Relaxed structures from a DFT study of a free-standing (011) film of 8 cation layers cut from monoclinic (P21/c) Hf0.5Zr0.5O2; Hf and Zr in alternate planes, at +3% biaxial strain, bare

They can include metastable forms, forms that only their symmetry keeps from distorting, and reference structures, such as a clean host or a free molecule. Many lattices were held, and may come from another functional. Learned potentials proposed many of the starting structures, and made any amorphous part.

A bulk crystal (2 Hf, 8 O and 2 Zr atoms), relaxed in r2SCAN+rVV10 with the lattice of the film's plane held:
12
Lattice="5.2605 0 0 0.8671 7.5815 0 -0.0511 3.7329 3.5961" pbc="T T T"
O 0.476 1.207 0.109
Zr 1.658 2.816 0.588
O 2.839 4.862 0.826
Hf 2.141 6.927 0.888
O 3.706 8.435 1.02
O 5.204 3.876 1.163
O 0.85 7.43 2.412
O 2.37 2.878 2.603
Zr 3.938 4.392 2.712
O 3.237 6.485 2.765
Hf 4.414 8.502 3.012
O 5.625 10.077 3.479

A film (8 Hf, 32 O and 8 Zr atoms), relaxed in r2SCAN+rVV10:
48
Lattice="5.2605 0 0 0.8671 7.5815 0 0 0 27.2" pbc="T T F"
O 4.055 7.301 6.978
O 0.635 2.661 7.28
O 1.437 6.225 7.422
Zr 1.982 4.21 7.642
Hf 1.666 0.742 7.697
O 2.987 2.332 7.963
O 3.867 4.719 8.24
Zr 4.944 6.498 8.556
O 5.23 0.78 9.036
Hf 4.619 2.84 9.062
O 0.922 4.344 9.293
O 2.421 0.018 9.401
O 3.267 3.35 10.589
O 5.654 6.388 10.792
Zr 1.059 0.316 10.945
O 0.398 2.401 10.976
Hf 1.586 4.455 11.28
O 2.809 6.024 11.625
O 2.814 0.881 11.973
Zr 4.013 2.48 12.375
O 5.212 4.513 12.641
Hf 4.525 6.59 12.654
O 5.201 0.508 12.83
O 2.352 3.599 12.993
O 3.174 7.015 14.186
O 4.74 2.527 14.403
Zr 1.028 4.025 14.555
O 5.595 6.133 14.558
Hf 0.66 0.562 14.834
O 1.892 2.127 15.227
O 2.763 4.558 15.578
Zr 3.947 6.17 15.915
O 4.287 0.672 16.219
Hf 3.622 2.712 16.278
O 5.165 4.207 16.453
O 2.266 7.271 16.591
O 2.255 3.013 17.808
O 4.615 6.275 17.905
Zr 0.059 0.199 18.158
O 4.706 2.275 18.181
Hf 0.6 4.115 18.616
O 1.704 5.842 18.918
O 1.69 0.664 19.27
Hf 3.566 6.386 19.541
Zr 3.004 2.297 19.551
O 4.153 4.43 19.79
O 4.045 0.327 19.944
O 1.477 3.301 20.222
